Relaxed structures: Ca2PbBr6

Films of Ca2PbBr6 with (10-10) faces were cut to different thicknesses. Each has the bulk's composition, and bare surfaces. Indices refer to the conventional cell of the ordered crystal (P-31m). The in-plane lattice was held at the bulk's, and all atoms relaxed.

Ca2PbBr6 (P-31m), relaxed in PBEsol:
{"group": "P-31m", "cell": {"a": 7.291, "c": 6.458}, "sites": [["Br", "6k", 0, 0.349, 0.2483], ["Ca", "2c", "1/3", "2/3", 0], ["Pb", "1b", 0, 0, 0.5]]}

Ca2PbBr6 (P-31m), relaxed in r2SCAN:
{"group": "P-31m", "cell": {"a": 7.361, "c": 6.556}, "sites": [["Br", "6k", 0, 0.3479, 0.2464], ["Ca", "2c", "1/3", "2/3", 0], ["Pb", "1b", 0, 0, 0.5]]}

Ca2PbBr6 (P-31m), relaxed in r2SCAN+rVV10:
{"group": "P-31m", "cell": {"a": 7.317, "c": 6.478}, "sites": [["Br", "6k", 0, 0.3495, 0.2493], ["Ca", "2c", "1/3", "2/3", 0], ["Pb", "1b", 0, 0, 0.5]]}

The (10-10) surface of Ca2PbBr6 (P-31m), 6.3 Å film, relaxed in HSE06:
9
Lattice="7.3966 0 0 0 6.5859 0 0 0 17.4075" pbc="T T F"
Br 2.166 1.753 6.441
Br 5.23 4.833 6.441
Ca 0 0 6.734
Br 6.191 1.583 8.704
Pb 3.698 3.293 8.704
Br 1.205 5.003 8.704
Ca 0 0 10.674
Br 2.166 1.753 10.967
Br 5.23 4.833 10.967

The (10-10) surface of Ca2PbBr6 (P-31m), 6.3 Å film, relaxed in PBEsol:
9
Lattice="7.291 0 0 0 6.4579 0 0 0 17.4075" pbc="T T F"
Br 2.18 1.693 6.477
Br 5.111 4.764 6.477
Ca 0 0 6.76
Br 6.173 1.623 8.704
Pb 3.646 3.229 8.704
Br 1.118 4.835 8.704
Ca 0 0 10.647
Br 2.18 1.693 10.93
Br 5.111 4.764 10.93

The (10-10) surface of Ca2PbBr6 (P-31m), 6.3 Å film, relaxed in r2SCAN:
9
Lattice="7.3611 0 0 0 6.556 0 0 0 17.4075" pbc="T T F"
Br 2.186 1.726 6.45
Br 5.176 4.83 6.45
Ca 0 0 6.734
Br 6.194 1.605 8.704
Pb 3.681 3.278 8.704
Br 1.167 4.951 8.704
Ca 0 0 10.674
Br 2.186 1.726 10.958
Br 5.176 4.83 10.958

The (10-10) surface of Ca2PbBr6 (P-31m), 12.6 Å film, relaxed in HSE06:
18
Lattice="7.3966 0 0 0 6.5859 0 0 0 23.7218" pbc="T T F"
Br 2.169 1.715 6.306
Br 5.228 4.871 6.306
Ca 0 0 6.871
Pb 3.698 3.293 8.385
Br 6.223 1.623 8.791
Br 1.174 4.963 8.791
Br 2.401 1.616 10.772
Br 4.996 4.97 10.772
Ca 0 0 10.968
Ca 3.698 0 12.754
Br 6.099 1.616 12.95
Br 1.298 4.97 12.95
Br 2.525 1.623 14.931
Br 4.872 4.963 14.931
Pb 0 3.293 15.337
Ca 3.698 0 16.851
Br 5.867 1.715 17.416
Br 1.529 4.871 17.416

The (10-10) surface of Ca2PbBr6 (P-31m), 12.6 Å film, relaxed in PBEsol:
18
Lattice="7.291 0 0 0 6.4579 0 0 0 23.7218" pbc="T T F"
Br 2.16 1.67 6.38
Br 5.131 4.788 6.38
Ca 0 0 6.949
Pb 3.646 3.229 8.446
Br 6.165 1.627 8.856
Br 1.126 4.831 8.856
Br 2.363 1.612 10.791
Br 4.928 4.846 10.791
Ca 0 0 10.987
Ca 3.646 0 12.735
Br 6.009 1.612 12.931
Br 1.282 4.846 12.931
Br 2.52 1.627 14.866
Br 4.771 4.831 14.866
Pb 0 3.229 15.276
Ca 3.646 0 16.773
Br 5.805 1.67 17.342
Br 1.486 4.788 17.342

The (10-10) surface of Ca2PbBr6 (P-31m), 12.6 Å film, relaxed in r2SCAN:
18
Lattice="7.3611 0 0 0 6.556 0 0 0 23.7218" pbc="T T F"
Br 2.178 1.695 6.331
Br 5.183 4.861 6.331
Ca 0 0 6.879
Pb 3.681 3.278 8.416
Br 6.21 1.63 8.807
Br 1.151 4.926 8.807
Br 2.389 1.625 10.788
Br 4.972 4.931 10.788
Ca 0 0 10.964
Ca 3.681 0 12.757
Br 6.07 1.625 12.934
Br 1.291 4.931 12.934
Br 2.53 1.63 14.915
Br 4.831 4.926 14.915
Pb 0 3.278 15.306
Ca 3.681 0 16.842
Br 5.859 1.695 17.391
Br 1.502 4.861 17.391

The (10-10) surface of Ca2PbBr6 (P-31m), 18.9 Å film, relaxed in HSE06:
27
Lattice="7.3966 0 0 0 6.5859 0 0 0 30.036" pbc="T T F"
Br 2.184 1.715 6.281
Br 5.213 4.871 6.281
Ca 0 0 6.785
Pb 3.698 3.293 8.385
Br 6.237 1.632 8.706
Br 1.16 4.954 8.706
Br 2.422 1.591 10.77
Br 4.975 4.995 10.77
Ca 0 0 10.855
Ca 3.698 0 12.846
Br 6.09 1.641 12.811
Br 1.307 4.945 12.811
Br 2.543 1.578 15.018
Pb 0 3.293 15.018
Br 4.853 5.008 15.018
Ca 3.698 0 17.19
Br 6.09 1.641 17.225
Br 1.307 4.945 17.225
Ca 0 0 19.181
Br 2.422 1.591 19.266
Br 4.975 4.995 19.266
Br 6.237 1.632 21.33
Br 1.16 4.954 21.33
Pb 3.698 3.293 21.651
Ca 0 0 23.251
Br 2.184 1.715 23.755
Br 5.213 4.871 23.755

The (10-10) surface of Ca2PbBr6 (P-31m), 18.9 Å film, relaxed in PBEsol:
27
Lattice="7.291 0 0 0 6.4579 0 0 0 30.036" pbc="T T F"
Br 2.181 1.666 6.404
Br 5.11 4.792 6.404
Ca 0 0 6.905
Pb 3.646 3.229 8.494
Br 6.183 1.639 8.811
Br 1.108 4.819 8.811
Br 2.388 1.582 10.836
Br 4.903 4.876 10.836
Ca 0 0 10.917
Br 5.988 1.643 12.823
Br 1.303 4.815 12.823
Ca 3.646 0 12.875
Br 2.521 1.566 15.018
Pb 0 3.229 15.018
Br 4.77 4.892 15.018
Ca 3.646 0 17.161
Br 5.988 1.643 17.213
Br 1.303 4.815 17.213
Ca 0 0 19.119
Br 2.388 1.582 19.2
Br 4.903 4.876 19.2
Br 6.183 1.639 21.225
Br 1.108 4.819 21.225
Pb 3.646 3.229 21.542
Ca 0 0 23.131
Br 2.181 1.666 23.632
Br 5.11 4.792 23.632

The (10-10) surface of Ca2PbBr6 (P-31m), 18.9 Å film, relaxed in r2SCAN:
27
Lattice="7.3611 0 0 0 6.556 0 0 0 30.036" pbc="T T F"
Br 2.196 1.692 6.321
Br 5.165 4.864 6.321
Ca 0 0 6.811
Pb 3.681 3.278 8.43
Br 6.224 1.64 8.738
Br 1.137 4.916 8.738
Br 2.409 1.6 10.799
Br 4.952 4.956 10.799
Ca 0 0 10.87
Br 6.056 1.646 12.812
Br 1.305 4.91 12.812
Ca 3.681 0 12.858
Br 2.543 1.586 15.018
Pb 0 3.278 15.018
Br 4.818 4.97 15.018
Ca 3.681 0 17.178
Br 6.056 1.646 17.224
Br 1.305 4.91 17.224
Ca 0 0 19.166
Br 2.409 1.6 19.237
Br 4.952 4.956 19.237
Br 6.224 1.64 21.298
Br 1.137 4.916 21.298
Pb 3.681 3.278 21.606
Ca 0 0 23.225
Br 2.196 1.692 23.715
Br 5.165 4.864 23.715

The (10-10) surface of Ca2PbBr6 (P-31m), 18.9 Å film, relaxed in r2SCAN+rVV10:
27
Lattice="7.3167 0 0 0 6.4781 0 0 0 30.036" pbc="T T F"
Br 2.206 1.661 6.356
Br 5.111 4.818 6.356
Ca 0 0 6.841
Pb 3.658 3.239 8.471
Br 6.204 1.64 8.775
Br 1.112 4.838 8.775
Br 2.395 1.6 10.829
Br 4.921 4.878 10.829
Ca 0 0 10.891
Br 6.013 1.647 12.813
Br 1.304 4.831 12.813
Ca 3.658 0 12.87
Br 2.539 1.584 15.018
Pb 0 3.239 15.018
Br 4.777 4.894 15.018
Ca 3.658 0 17.166
Br 6.013 1.647 17.223
Br 1.304 4.831 17.223
Ca 0 0 19.145
Br 2.395 1.6 19.207
Br 4.921 4.878 19.207
Br 6.204 1.64 21.261
Br 1.112 4.838 21.261
Pb 3.658 3.239 21.565
Ca 0 0 23.196
Br 2.206 1.661 23.68
Br 5.111 4.818 23.68
